Relaxed structures from a DFT study of the aqueous equilibrium [In(C2H7O7P2)(H2O)4]²⁺ ⇌ [In(C2H6O7P2)(H2O)4]⁺ + H⁺; ligand, in any protonation state: 1-hydroxyethane-1,1-diphosphonate

They can include metastable forms and fragments. Learned potentials proposed many of the starting structures.

A dissolved species (2 C, 17 H, 1 In, 12 O and 2 P atoms, charge +2, singlet), relaxed in B3LYP-D4 in a continuum of water:
34
pbc="F F F"
In -0.028 -1.831 -1.072
O -0.959 0.061 -0.81
P -1.558 0.666 0.46
O -2.284 -0.293 1.346
O -2.546 1.841 0.044
C -0.159 1.454 1.405
C -0.684 2.477 2.414
O 0.566 0.407 2.068
P 1.079 2.201 0.259
O 0.136 3.076 -0.651
O 1.896 3.282 1.081
O 1.964 1.229 -0.425
H -1.452 2.006 3.046
H -1.131 3.342 1.906
H 0.139 2.824 3.053
O 1.644 -0.812 -2.062
O 1.219 -1.82 0.743
O -1.671 -2.652 0.164
O -1.209 -2.057 -2.93
O 0.704 -3.853 -1.554
H -2.158 2.51 -0.55
H 0.088 0.15 2.876
H 0.554 3.575 -1.378
H 2.711 2.956 1.506
H 1.45 -0.532 -2.973
H 1.806 0.023 -1.53
H 2.174 -1.849 0.56
H 1.057 -0.989 1.271
H -2.014 -1.904 0.731
H -1.413 -3.368 0.769
H -0.801 -2.587 -3.636
H -1.48 -1.216 -3.34
H 1.57 -3.869 -2.001
H 0.789 -4.447 -0.787

A dissolved species (2 C, 19 H, 1 In, 13 O and 2 P atoms, charge +2, singlet), relaxed in B3LYP-D4 in a continuum of water:
37
pbc="F F F"
In -0.017 -1.567 -1.156
O -0.786 0.366 -0.792
P -1.538 0.956 0.402
O -2.48 0.036 1.107
O -2.342 2.236 -0.094
C -0.273 1.563 1.626
C -0.929 2.47 2.671
O 0.315 0.407 2.243
P 1.143 2.401 0.801
O 0.381 3.378 -0.176
O 1.806 3.388 1.849
O 2.13 1.477 0.195
H -1.795 1.953 3.112
H -1.275 3.409 2.219
H -0.208 2.7 3.467
O 1.924 -0.443 -1.601
O 1.149 -1.747 0.805
O -1.484 -2.363 0.464
O 0.099 -1.122 -3.412
O -1.96 -2.321 -2.124
O 0.81 -3.578 -1.531
H -1.794 2.909 -0.539
H -0.288 0.071 2.927
H 0.923 3.997 -0.701
H 2.538 3.014 2.372
H 2.031 0.29 -0.929
H 2.724 -0.989 -1.538
H 2.112 -1.72 0.685
H 0.923 -0.955 1.359
H -1.008 -2.755 1.214
H -1.964 -1.569 0.829
H 0.981 -0.768 -3.615
H -0.049 -1.853 -4.035
H -2.434 -2.882 -1.487
H -1.9 -2.838 -2.945
H 0.817 -3.838 -2.469
H 1.717 -3.716 -1.205

A dissolved species (2 C, 17 H, 1 In, 12 O and 2 P atoms, charge +2, singlet), relaxed in B3LYP-D4 in a continuum of water:
34
pbc="F F F"
In -0.33 -1.562 -1.367
O -0.783 0.46 -0.906
P -1.41 1.037 0.365
O -2.474 0.197 0.991
O -2.009 2.471 0.027
C -0.028 1.312 1.582
C -0.446 2.296 2.676
O 0.321 0.037 2.145
P 1.509 1.862 0.726
O 0.948 3.072 -0.114
O 2.432 2.565 1.806
O 2.226 0.799 -0.017
H -1.39 1.959 3.131
H -0.597 3.304 2.267
H 0.328 2.338 3.453
O 1.595 -0.765 -2.046
O 0.583 -2.112 0.571
O -2.297 -2.064 -0.488
O -1.241 -1.329 -3.365
O 0.016 -3.669 -1.942
H -1.379 3.092 -0.384
H -0.315 -0.186 2.847
H 1.579 3.559 -0.677
H 3.07 1.981 2.255
H 1.913 -0.144 -1.323
H 2.294 -1.428 -2.176
H 1.519 -2.365 0.497
H 0.553 -1.337 1.199
H -2.53 -1.336 0.156
H -2.317 -2.899 0.009
H -0.626 -1.041 -4.063
H -1.69 -2.121 -3.71
H 0.553 -4.181 -1.311
H 0.425 -3.8 -2.816

A dissolved species (2 C, 17 H, 1 In, 12 O and 2 P atoms, charge +2, singlet), relaxed in B3LYP-D4 in a continuum of water:
34
pbc="F F F"
In -0.025 -1.685 -1.179
O -0.716 0.286 -0.817
P -1.476 0.844 0.398
O -2.304 -0.15 1.144
O -2.382 2.056 -0.086
C -0.172 1.599 1.483
C -0.784 2.366 2.657
O 0.695 0.553 1.944
P 0.837 2.724 0.434
O 1.853 3.507 1.348
O 1.787 1.816 -0.449
O -0.057 3.646 -0.302
H -1.408 3.199 2.305
H 0.013 2.763 3.3
H -1.413 1.684 3.249
O 1.444 -0.899 -2.633
O 1.539 -1.43 0.339
O -1.51 -2.503 0.23
O -1.493 -1.898 -2.816
O 0.602 -3.749 -1.644
H -1.84 2.818 -0.397
H 0.307 0.14 2.735
H 2.542 2.983 1.797
H 1.304 1.178 -1.013
H 1.372 -1.245 -3.54
H 2.375 -1.006 -2.372
H 1.709 -2.218 0.884
H 1.29 -0.694 0.965
H -1.916 -1.716 0.705
H -1.135 -3.082 0.916
H -1.264 -2.547 -3.505
H -1.712 -1.071 -3.282
H 1.551 -3.858 -1.835
H 0.386 -4.411 -0.962

A dissolved species (2 C, 15 H, 1 In, 11 O and 2 P atoms, charge +2, singlet), relaxed in B3LYP-D4 in a continuum of water:
31
pbc="F F F"
In 0.035 1.752 0.632
O -0.338 0.799 -1.286
P -0.523 -0.637 -1.697
O -2.014 -1.096 -1.822
O 0.015 -0.917 -3.143
C 0.284 -1.753 -0.465
C 0.191 -3.218 -0.895
O 1.641 -1.344 -0.288
P -0.632 -1.452 1.126
O -0.189 -0.098 1.665
O -0.066 -2.486 2.19
O -2.082 -1.636 0.813
H 0.729 -3.361 -1.845
H 0.654 -3.852 -0.126
H -0.853 -3.529 -1.033
O 2.158 1.217 0.429
O -2.119 2.23 0.699
O 0.318 2.777 2.559
O 0.309 3.715 -0.322
H -2.686 1.446 0.586
H 2.648 1.726 -0.239
H 0.868 2.298 3.204
H 1.218 3.903 -0.617
H 2.196 -1.731 -0.986
H -2.415 2.657 1.522
H -2.374 -1.327 -0.918
H 0.687 3.676 2.5
H -0.262 3.866 -1.096
H -0.412 -3.393 2.111
H 0.865 -0.5 -3.38
H 2.147 0.272 0.119

A dissolved species (2 C, 17 H, 1 In, 12 O and 2 P atoms, charge +2, singlet), relaxed in B3LYP-D4 in a continuum of water:
34
pbc="F F F"
In 0.659 0.252 -1.52
O -1.182 -0.705 -0.613
P -1.656 -0.999 0.775
O -1.573 -2.499 1.218
O -3.179 -0.629 0.965
C -0.692 -0.073 2.035
C -1.089 -0.463 3.458
O -0.96 1.313 1.766
P 1.132 -0.307 1.755
O 1.478 0.362 0.424
O 1.819 0.568 2.901
O 1.495 -1.731 1.946
H -0.844 -1.513 3.66
H -2.171 -0.318 3.601
H -0.549 0.173 4.173
O 0.822 -2.012 -1.827
O -0.65 2.001 -0.883
O 2.809 -0.253 -2.161
O -0.372 0.124 -3.471
O 1.461 2.119 -2.61
H -2.062 -3.153 0.683
H -3.48 0.189 0.527
H -1.77 1.588 2.229
H 1.768 1.532 2.773
H 1.13 -2.311 -2.699
H -0.041 -2.435 -1.681
H -0.256 2.876 -1.028
H -0.817 1.926 0.088
H 3.443 0.473 -2.034
H 3.187 -1.013 -1.687
H -0.851 0.931 -3.731
H -1.017 -0.603 -3.526
H 1.942 1.932 -3.434
H 2.068 2.657 -2.072

A dissolved species (2 C, 15 H, 1 In, 11 O and 2 P atoms, charge +2, singlet), relaxed in B3LYP-D4 in a continuum of water:
31
pbc="F F F"
In 0.084 0.998 -1.464
O 0.265 1.428 0.651
P -0.02 0.617 1.887
O 0.944 0.983 3.068
O -1.423 0.872 2.53
C 0.061 -1.187 1.496
C -0.129 -2.037 2.753
O 1.306 -1.473 0.856
P -1.311 -1.474 0.272
O -0.877 -0.861 -1.057
O -1.436 -3.043 0.074
O -2.556 -0.95 0.907
H 0.68 -1.825 3.469
H -1.091 -1.826 3.237
H -0.093 -3.101 2.48
O 1.14 2.867 -1.939
O 2.05 0.022 -1.272
O -1.818 2.109 -1.501
O -0.165 0.596 -3.617
H 1.875 1.157 2.833
H -2.12 0.325 2.064
H 1.989 -1.64 1.527
H -0.778 -3.448 -0.519
H 0.77 3.382 -2.678
H 2.089 2.759 -2.129
H 2.319 -0.502 -2.046
H 1.945 -0.616 -0.517
H -1.845 2.915 -0.956
H -2.137 2.366 -2.384
H 0.55 0.934 -4.186
H -0.267 -0.347 -3.839

A dissolved species (2 C, 17 H, 1 In, 12 O and 2 P atoms, charge +2, singlet), relaxed in B3LYP-D4 in a continuum of water:
34
pbc="F F F"
In 0.97 -1.138 -0.818
O 1.158 1.088 -0.226
P 0.1 2.029 0.257
O 0.71 3.186 1.139
O -0.726 2.78 -0.842
C -1.217 1.18 1.216
C -2.21 2.162 1.833
O -0.478 0.486 2.235
P -2.039 -0.096 0.117
O -1.055 -0.384 -1.016
O -3.332 0.591 -0.508
O -2.454 -1.268 0.938
H -2.711 2.76 1.061
H -2.974 1.602 2.392
H -1.686 2.835 2.526
O 3.164 -0.57 -0.988
O 1.363 -1.301 1.357
O 1.994 -3.022 -1.515
O 0.914 -0.673 -2.99
O -0.444 -2.932 -0.3
H 1.427 2.926 1.747
H -0.238 3.303 -1.505
H -1.104 0.08 2.859
H -3.163 1.298 -1.157
H 3.286 0.324 -0.625
H 3.775 -1.144 -0.496
H 0.717 -0.702 1.82
H 1.211 -2.192 1.714
H 1.403 -3.672 -1.933
H 2.728 -2.89 -2.14
H 0.376 0.108 -3.21
H 1.783 -0.528 -3.402
H -1.208 -2.594 0.22
H -0.04 -3.63 0.242

A dissolved species (2 C, 15 H, 1 In, 11 O and 2 P atoms, charge +2, singlet), relaxed in B3LYP-D4 in a continuum of water:
31
pbc="F F F"
In 0.14 1.057 -1.459
O 0.317 1.448 0.666
P 0.025 0.627 1.892
O 1.017 0.941 3.065
O -1.361 0.915 2.559
C 0.05 -1.172 1.471
C -0.174 -2.038 2.712
O 1.289 -1.483 0.83
P -1.325 -1.389 0.237
O -0.847 -0.798 -1.087
O -1.534 -2.949 0.037
O -2.547 -0.801 0.861
H 0.63 -1.857 3.441
H -1.137 -1.812 3.187
H -0.16 -3.097 2.421
O 1.145 2.97 -1.864
O 2.09 0.051 -1.257
O -1.757 2.184 -1.481
O -0.019 0.732 -3.633
H 1.949 1.084 2.817
H -2.08 0.415 2.074
H 1.965 -1.675 1.502
H -0.893 -3.391 -0.549
H 0.936 3.372 -2.726
H 2.117 2.938 -1.809
H 2.363 -0.458 -2.039
H 1.962 -0.602 -0.519
H -2.127 2.351 -2.366
H -2.463 1.745 -0.974
H 0.812 0.829 -4.133
H -0.383 -0.138 -3.878

A dissolved species (2 C, 15 H, 1 In, 11 O and 2 P atoms, charge +2, singlet), relaxed in B3LYP-D4 in a continuum of water:
31
pbc="F F F"
In 0.097 0.996 -1.473
O 0.28 1.425 0.642
P -0.026 0.618 1.876
O 0.918 0.988 3.07
O -1.44 0.873 2.494
C 0.061 -1.187 1.489
C -0.134 -2.034 2.747
O 1.308 -1.472 0.854
P -1.304 -1.479 0.257
O -0.865 -0.863 -1.068
O -1.422 -3.049 0.06
O -2.556 -0.961 0.885
H 0.671 -1.821 3.466
H -1.098 -1.822 3.226
H -0.097 -3.099 2.476
O 1.159 2.86 -1.963
O 2.058 0.011 -1.284
O -1.806 2.108 -1.483
O -0.184 0.607 -3.624
H 1.852 1.166 2.849
H -2.128 0.317 2.023
H 1.992 -1.627 1.528
H -0.76 -3.451 -0.531
H 0.776 3.377 -2.694
H 2.102 2.743 -2.177
H 2.317 -0.517 -2.059
H 1.95 -0.624 -0.527
H -1.925 2.714 -0.73
H -1.995 2.627 -2.284
H 0.54 0.906 -4.203
H -0.339 -0.33 -3.842

A dissolved species with 12 outer waters (2 C, 39 H, 1 In, 23 O and 2 P atoms, charge +2, singlet), relaxed in B3LYP-D4 in a continuum of water:
67
pbc="F F F"
In 0.544 1.026 -0.408
O 1.156 0.936 1.658
P 1.119 -0.075 2.779
O 2.511 -0.371 3.39
O 0.279 0.399 3.996
C 0.45 -1.67 2.139
C 0.226 -2.655 3.289
O 1.468 -2.119 1.239
P -1.122 -1.408 1.173
O -0.724 -0.723 -0.143
O -1.682 -2.847 0.868
O -2.163 -0.677 1.97
H 1.147 -2.767 3.879
H -0.58 -2.309 3.949
H -0.053 -3.637 2.883
O 2.003 2.639 -0.571
O 2.119 -0.51 -0.846
O -1.021 2.464 0.068
O 0.018 1.152 -2.529
H 3.367 -0.327 2.789
H -0.587 0.937 3.785
H 1.423 -3.105 1.077
H -1.26 -3.44 0.168
H 1.897 3.229 -1.377
H 2.926 2.286 -0.544
H 1.974 -0.872 -1.762
H 1.949 -1.232 -0.182
H -1.112 3.158 -0.638
H -1.918 2.011 0.124
H 0.478 0.437 -3.033
H -0.972 1.01 -2.63
O -1.206 4.263 -1.942
H -1.589 5.128 -1.724
H -1.78 3.9 -2.636
O 4.241 1.109 -0.28
H 5.006 1.144 -0.875
H 3.65 0.404 -0.632
O -0.722 -4.399 -1.004
H -1.334 -5.115 -1.234
H -0.797 -3.716 -1.721
O 4.642 -0.228 2.073
H 4.552 0.286 1.231
H 4.95 -1.109 1.807
O 1.373 -1.077 -3.349
H 0.568 -1.64 -3.22
H 1.838 -1.405 -4.133
O -5.504 2.399 1.091
H -6.211 2.525 0.438
H -5.316 3.292 1.422
O 1.452 -4.703 0.631
H 2.267 -4.933 0.158
H 0.741 -4.71 -0.05
O -1.88 1.559 3.383
H -2.114 0.798 2.789
H -1.704 2.303 2.785
O -3.29 1.127 0.113
H -3.067 0.43 0.767
H -4.093 1.591 0.454
O -0.91 -2.179 -2.484
H -1.724 -1.975 -2.97
H -0.925 -1.601 -1.683
O -2.604 0.787 -2.568
H -3.117 1.429 -3.082
H -2.914 0.892 -1.637
O 1.502 4.274 -2.573
H 1.638 3.887 -3.451
H 0.524 4.321 -2.459

A dissolved species with 12 outer waters (2 C, 41 H, 1 In, 24 O and 2 P atoms, charge +2, singlet), relaxed in B3LYP-D4 in a continuum of water:
70
pbc="F F F"
In -1.195 -1.361 0.186
O -1.882 0.545 0.818
P -1.658 1.393 2.063
O -1.601 0.646 3.361
O -2.822 2.471 2.105
C -0.062 2.327 1.825
C 0.031 3.499 2.807
O 1.011 1.391 2.041
P 0.184 2.92 0.083
O -1.024 3.859 -0.259
O 1.374 3.921 0.122
O 0.394 1.79 -0.872
H -0.168 3.15 3.831
H -0.7 4.28 2.558
H 1.04 3.932 2.773
O -0.89 -0.33 -1.722
O 0.85 -1.045 0.907
O -1.712 -2.058 2.244
O -3.273 -1.794 -0.416
O -0.602 -3.413 -0.329
H -3.187 2.682 1.2
H 1.035 1.112 3
H -1.938 3.46 -0.435
H 2.327 3.57 -0.155
H -0.434 -0.813 -2.473
H -0.38 0.502 -1.504
H 1.609 -1.193 0.274
H 0.965 -0.13 1.277
H -1.599 -1.324 2.886
H -1.13 -2.812 2.505
H -3.32 -2.629 -0.962
H -3.598 -1.049 -0.978
H 0.214 -3.447 -0.917
H -0.378 -3.886 0.515
O -3.547 0.545 -1.865
H -3.994 0.582 -2.725
H -2.604 0.351 -2.06
O 2.895 -1.378 -0.76
H 2.923 -0.506 -1.252
H 3.759 -1.49 -0.338
O -3.435 2.9 -0.481
H -3.535 2.065 -1.01
H -4.101 3.525 -0.807
O 2.73 0.97 -2.005
H 2.571 0.788 -2.964
H 1.86 1.262 -1.642
O 2.192 0.2 -4.575
H 1.498 -0.463 -4.352
H 1.745 0.858 -5.13
O 0.825 0.512 4.565
H -0.131 0.434 4.331
H 1.147 -0.399 4.638
O 1.486 -3.337 -1.933
H 1.98 -4.143 -2.147
H 2.131 -2.699 -1.53
O -0.158 -4.294 2.208
H -0.514 -5.139 2.527
H 0.765 -4.273 2.511
O 0.315 -1.635 -3.679
H 0.755 -2.369 -3.179
H -0.287 -2.059 -4.309
O 3.663 3.086 -0.5
H 3.871 2.568 0.32
H 3.499 2.395 -1.182
O -2.952 -4.092 -1.731
H -2.081 -4.138 -1.284
H -3.451 -4.858 -1.406
O 3.794 1.68 1.81
H 4.09 0.763 1.699
H 2.816 1.621 1.877

A dissolved species with 12 outer waters (2 C, 43 H, 1 In, 25 O and 2 P atoms, charge +2, singlet), relaxed in B3LYP-D4 in a continuum of water:
73
pbc="F F F"
In -0.772 -1.287 -0.86
O -1.147 0.786 -0.27
P -1.686 1.523 0.943
O -2.774 0.81 1.703
O -2.225 2.938 0.485
C -0.277 1.827 2.121
C -0.728 2.751 3.257
O 0.148 0.55 2.631
P 1.252 2.491 1.321
O 0.905 3.866 0.667
O 2.207 2.913 2.483
O 1.865 1.49 0.393
H -1.644 2.356 3.72
H -0.937 3.762 2.882
H 0.056 2.812 4.023
O 1.079 -0.042 -1.569
O 0.294 -1.616 1.047
O -2.606 -1.579 0.427
O -1.595 -0.561 -2.786
O -1.942 -3.137 -1.694
O 0.809 -2.835 -1.551
H -1.706 3.349 -0.276
H -0.531 0.188 3.252
H 0.364 3.867 -0.202
H 2.777 2.165 2.905
H 1.374 0.546 -0.815
H 1.867 -0.519 -1.87
H 1.236 -1.893 0.909
H 0.305 -0.795 1.608
H -2.49 -2.262 1.138
H -2.796 -0.744 0.925
H -1.237 0.341 -3.004
H -1.282 -1.172 -3.497
H -1.591 -3.945 -1.245
H -1.683 -3.25 -2.632
H 0.506 -3.736 -1.267
H 1.648 -2.69 -1.053
O -0.3 1.797 -3.118
H 0.418 1.274 -2.7
H 0.012 2.036 -4.025
O -2.26 -3.117 2.636
H -2.164 -2.31 3.202
H -3.046 -3.578 2.966
O -0.394 -5.047 -0.552
H -0.314 -5.977 -0.814
H -0.291 -5.015 0.438
O -1.98 -0.664 3.835
H -2.355 -0.434 4.698
H -2.464 -0.118 3.166
O -0.633 3.854 -1.385
H -0.498 3.145 -2.07
H -0.785 4.714 -1.857
O 3.998 -0.051 0.966
H 4.791 0.226 0.481
H 3.275 0.564 0.681
O 2.777 -2.376 0.319
H 3.202 -3.126 0.762
H 3.333 -1.579 0.519
O 0.453 2.555 -5.643
H 0.266 1.882 -6.318
H 1.403 2.733 -5.736
O -0.579 -2.697 -4.117
H 0.246 -2.826 -3.614
H -0.399 -2.984 -5.025
O -1.078 6.243 -2.58
H -0.334 6.562 -3.116
H -1.832 6.231 -3.191
O 3.7 1.079 3.458
H 3.916 0.556 2.648
H 3.218 0.469 4.04
O -0.149 -4.797 2.116
H 0.672 -4.319 2.311
H -0.872 -4.172 2.368

A dissolved species with 12 outer waters (2 C, 43 H, 1 In, 25 O and 2 P atoms, charge +2, singlet), relaxed in B3LYP-D4 in a continuum of water:
73
pbc="F F F"
In -0.726 -1.554 -0.725
O -1.454 0.354 -0.231
P -1.902 1.023 1.066
O -2.504 0.094 2.082
O -2.949 2.145 0.697
C -0.418 1.857 1.811
C -0.85 2.73 2.995
O 0.474 0.808 2.224
P 0.553 2.87 0.602
O -0.367 4.05 0.136
O 1.639 3.604 1.443
O 1.102 2.042 -0.518
H -1.455 2.143 3.698
H -1.448 3.582 2.649
H 0.035 3.109 3.524
O 1.371 -0.505 -1.175
O 0.591 -1.691 1.161
O -1.987 -2.381 1.129
O -0.848 -0.902 -2.907
O 0.083 -3.452 -1.35
H -2.782 2.604 -0.184
H 0.39 0.625 3.21
H -1.09 3.84 -0.551
H 2.624 3.278 1.375
H 1.51 -0.395 -2.129
H 1.311 0.428 -0.822
H 1.522 -1.863 0.949
H 0.567 -0.792 1.581
H -2.307 -1.553 1.581
H -1.329 -2.752 1.74
H -0.198 -1.431 -3.428
H -0.628 0.061 -3.005
H 0.39 -3.362 -2.297
H 0.884 -3.759 -0.82
O -2.75 -2.202 -1.522
H -2.736 -2.308 -2.486
H -3.145 -3.027 -1.133
O -3.667 5.244 -2.795
H -3.12 5.916 -3.231
H -4.244 4.905 -3.499
O 3.54 -2.55 -3.542
H 3.93 -1.803 -4.02
H 3.675 -2.344 -2.586
O -0.401 1.777 -2.864
H 0.202 1.911 -2.095
H 0.039 2.201 -3.617
O -2.352 -0.196 4.777
H -2.672 -1.09 4.97
H -2.452 -0.088 3.799
O 0.325 0.217 4.784
H -0.636 -0.012 4.887
H 0.807 -0.607 4.953
O 2.239 -4.241 -0.059
H 2.846 -3.477 -0.215
H 2.119 -4.285 0.902
O 3.253 0.307 1.982
H 3.322 -0.331 1.256
H 2.3 0.535 2.024
O -2.221 3.354 -1.521
H -1.722 2.794 -2.162
H -2.738 4.033 -2.028
O 0.872 -2.82 -3.827
H 0.691 -3.384 -4.593
H 1.861 -2.706 -3.79
O 4.032 2.794 1.367
H 4.409 2.848 0.475
H 3.886 1.824 1.543
O 3.625 -2.022 -0.826
H 4.396 -1.601 -0.418
H 2.901 -1.352 -0.83
O -3.726 -4.216 -0.04
H -3.32 -5.088 -0.159
H -3.171 -3.762 0.629
